Relaxed surfaces of CHf2S2Cu (P3m1)

Miller indices refer to the conventional cell with roughly a = 3.4 Å, c = 9.1 Å. A slab's termination, or an adsorbate's site, needn't be the most stable one. Unless it was free, the lattice is the bulk crystal's, which may come from another functional.

A (01-12) slab (4 C, 4 Cu, 8 Hf and 8 S atoms), relaxed in r2SCAN with the first 12 atoms held:
24
Lattice="3.4376 0 0 0 10.9693 0 0 0 23.7247" pbc="T T F"
S 0 7.469 10.036
Hf 1.719 9.352 10
C 0 10.954 10.147
S 0 3.525 10.222
Hf 1.719 1.551 10.316
Cu 0 5.631 11.224
Hf 0 -0.001 12.501
S 1.719 9.085 12.536
C 1.719 1.6 12.647
S 1.719 5.141 12.722
Hf 0 3.167 12.817
Cu 1.719 7.247 13.724
S 1.719 5.921 7.248
S 1.719 1.785 7.628
Hf 0 7.72 7.631
C 1.719 9.305 7.753
Hf 0 10.913 7.942
Cu 1.719 3.967 8.412
Hf 1.719 1.626 14.85
Cu 0 8.63 15.017
C 0 3.21 15.092
Hf 1.719 4.682 15.147
S 0 10.782 15.232
S 0 6.557 15.609

A (01-12) slab (4 C, 4 Cu, 8 Hf and 8 S atoms), relaxed in r2SCAN with the first 12 atoms held:
24
Lattice="3.4376 0 0 0 10.9693 0 0 0 23.7247" pbc="T T F"
S 1.719 5.921 5.998
S 1.719 1.785 6.378
Hf 0 7.72 6.381
C 1.719 9.305 6.503
Hf 0 10.913 6.692
Cu 1.719 3.967 7.162
S 0 7.469 8.786
Hf 1.719 9.352 8.75
C 0 10.954 8.897
S 0 3.525 8.972
Hf 1.719 1.551 9.066
Cu 0 5.631 9.974
S 1.719 9.039 11.338
Hf 0 10.963 11.253
C 1.719 1.577 11.368
Hf 0 3.126 11.441
S 1.719 5.216 11.473
Cu 1.719 7.269 12.683
Hf 1.719 1.632 13.56
C 0 3.206 13.768
Hf 1.719 4.663 13.855
Cu 0 8.642 13.963
S 0 10.798 13.987
S 0 6.533 14.423

A (01-12) slab (4 C, 4 Cu, 8 Hf and 8 S atoms), relaxed in r2SCAN with the first 12 atoms held:
24
Lattice="3.4376 0 0 0 10.9693 0 0 0 23.7247" pbc="T T F"
S 0 6.557 6.866
S 0 10.782 7.242
Hf 1.719 4.682 7.328
C 0 3.21 7.383
Cu 0 8.63 7.458
Hf 1.719 1.626 7.625
Cu 1.719 7.247 8.75
Hf 0 3.167 9.658
C 1.719 1.6 9.827
S 1.719 5.141 9.753
S 1.719 9.085 9.938
Hf 0 -0.001 9.974
Cu 0 5.537 11.307
Hf 1.719 1.582 12.152
C 0 10.952 12.312
S 0 3.534 12.361
S 0 7.445 12.36
Hf 1.719 9.38 12.386
Cu 1.719 3.943 14.131
Hf 0 10.883 14.51
C 1.719 9.287 14.655
Hf 0 7.702 14.763
S 1.719 1.746 14.862
S 1.719 5.925 15.226

A (01-12) slab with F added as an adsorbate (8 C, 8 Cu, 1 F, 16 Hf and 16 S atoms), relaxed in r2SCAN with the first 24 atoms held:
49
Lattice="6.8753 0 0 0 10.9693 0 0 0 23.7247" pbc="T T F"
S 1.719 5.921 5.998
S 5.156 5.921 5.998
S 1.719 1.785 6.378
S 5.156 1.785 6.378
Hf 0 7.72 6.381
Hf 3.438 7.72 6.381
C 1.719 9.305 6.503
C 5.156 9.305 6.503
Hf 0 10.913 6.692
Hf 3.438 10.913 6.692
Cu 1.719 3.967 7.162
Cu 5.156 3.967 7.162
S 0 7.469 8.786
S 3.438 7.469 8.786
Hf 1.719 9.352 8.75
Hf 5.156 9.352 8.75
C 0 10.954 8.897
C 3.438 10.954 8.897
S 0 3.525 8.972
S 3.438 3.525 8.972
Hf 1.719 1.551 9.066
Hf 5.156 1.551 9.066
Cu 0 5.631 9.974
Cu 3.438 5.631 9.974
S 5.156 9.039 11.35
Hf 0.008 10.966 11.253
Hf 3.43 10.966 11.253
C 1.719 1.598 11.389
C 5.156 1.589 11.38
S 5.156 5.178 11.441
S 1.719 9.015 11.38
Hf 0.019 3.159 11.453
Hf 3.419 3.159 11.453
S 1.719 5.167 11.461
Cu 1.719 7.101 12.634
Cu 5.156 7.195 12.603
Cu 0.048 8.728 13.405
Cu 3.389 8.728 13.405
Hf 1.719 1.643 13.577
Hf 5.156 1.654 13.571
C 3.461 3.228 13.735
C 6.852 3.228 13.735
Hf 5.156 4.712 13.854
S 3.439 10.83 13.997
S 6.874 10.83 13.997
Hf 1.719 4.683 14.196
S 3.467 6.66 14.278
S 6.846 6.66 14.278
F 1.719 4.501 16.092

A (01-12) slab with F added as an adsorbate (8 C, 8 Cu, 1 F, 16 Hf and 16 S atoms), relaxed in r2SCAN with the first 24 atoms held:
49
Lattice="6.8753 0 0 0 10.9693 0 0 0 23.7247" pbc="T T F"
S 1.719 5.921 5.998
S 5.156 5.921 5.998
S 1.719 1.785 6.378
S 5.156 1.785 6.378
Hf 0 7.72 6.381
Hf 3.438 7.72 6.381
C 1.719 9.305 6.503
C 5.156 9.305 6.503
Hf 0 10.913 6.692
Hf 3.438 10.913 6.692
Cu 1.719 3.967 7.162
Cu 5.156 3.967 7.162
S 0 7.469 8.786
S 3.438 7.469 8.786
Hf 1.719 9.352 8.75
Hf 5.156 9.352 8.75
C 0 10.954 8.897
C 3.438 10.954 8.897
S 0 3.525 8.972
S 3.438 3.525 8.972
Hf 1.719 1.551 9.066
Hf 5.156 1.551 9.066
Cu 0 5.631 9.974
Cu 3.438 5.631 9.974
Hf 0.015 10.959 11.246
Hf 3.422 10.959 11.246
C 1.719 1.586 11.428
C 5.156 1.587 11.366
Hf 0.033 3.151 11.445
Hf 3.404 3.151 11.445
S 5.156 5.256 11.439
S 1.719 9.03 11.359
S 5.156 9.054 11.353
S 1.719 5.193 11.538
Cu 1.719 7.22 12.685
Cu 5.156 7.295 12.702
Hf 5.156 1.66 13.542
C 3.546 3.241 13.643
C 6.767 3.241 13.643
Hf 1.719 1.683 13.69
Hf 5.156 4.706 13.817
Cu 0.068 8.662 13.921
Cu 3.37 8.662 13.921
S 0.009 10.827 14
S 3.429 10.827 14
Hf 1.719 4.596 14.088
S 0.018 6.55 14.432
S 3.42 6.55 14.432
F 1.719 3.099 15.525

A (01-12) slab (8 C, 8 Cu, 16 Hf and 16 S atoms), relaxed in r2SCAN with the first 24 atoms held:
48
Lattice="6.8753 0 0 0 10.9693 0 0 0 23.7247" pbc="T T F"
S 1.719 5.921 5.998
S 5.156 5.921 5.998
S 1.719 1.785 6.378
S 5.156 1.785 6.378
Hf 0 7.72 6.381
Hf 3.438 7.72 6.381
C 1.719 9.305 6.503
C 5.156 9.305 6.503
Hf 0 10.913 6.692
Hf 3.438 10.913 6.692
Cu 1.719 3.967 7.162
Cu 5.156 3.967 7.162
S 0 7.469 8.786
S 3.438 7.469 8.786
Hf 1.719 9.352 8.75
Hf 5.156 9.352 8.75
C 0 10.954 8.897
C 3.438 10.954 8.897
S 0 3.525 8.972
S 3.438 3.525 8.972
Hf 1.719 1.551 9.066
Hf 5.156 1.551 9.066
Cu 0 5.631 9.974
Cu 3.438 5.631 9.974
S 1.719 9.04 11.339
S 5.156 9.04 11.339
Hf 0 10.959 11.252
Hf 3.438 10.959 11.252
C 1.719 1.581 11.366
C 5.156 1.581 11.366
Hf 0 3.13 11.442
Hf 3.438 3.13 11.442
S 1.719 5.213 11.475
S 5.156 5.213 11.475
Cu 1.719 7.267 12.685
Cu 5.156 7.268 12.686
Hf 1.719 1.632 13.561
Hf 5.156 1.632 13.561
C 0 3.202 13.773
C 3.438 3.202 13.773
Hf 1.719 4.658 13.859
Hf 5.156 4.659 13.859
Cu 0.001 8.638 13.968
Cu 3.437 8.638 13.968
S 0 10.795 13.986
S 3.438 10.795 13.986
S 0 6.53 14.425
S 3.437 6.53 14.425
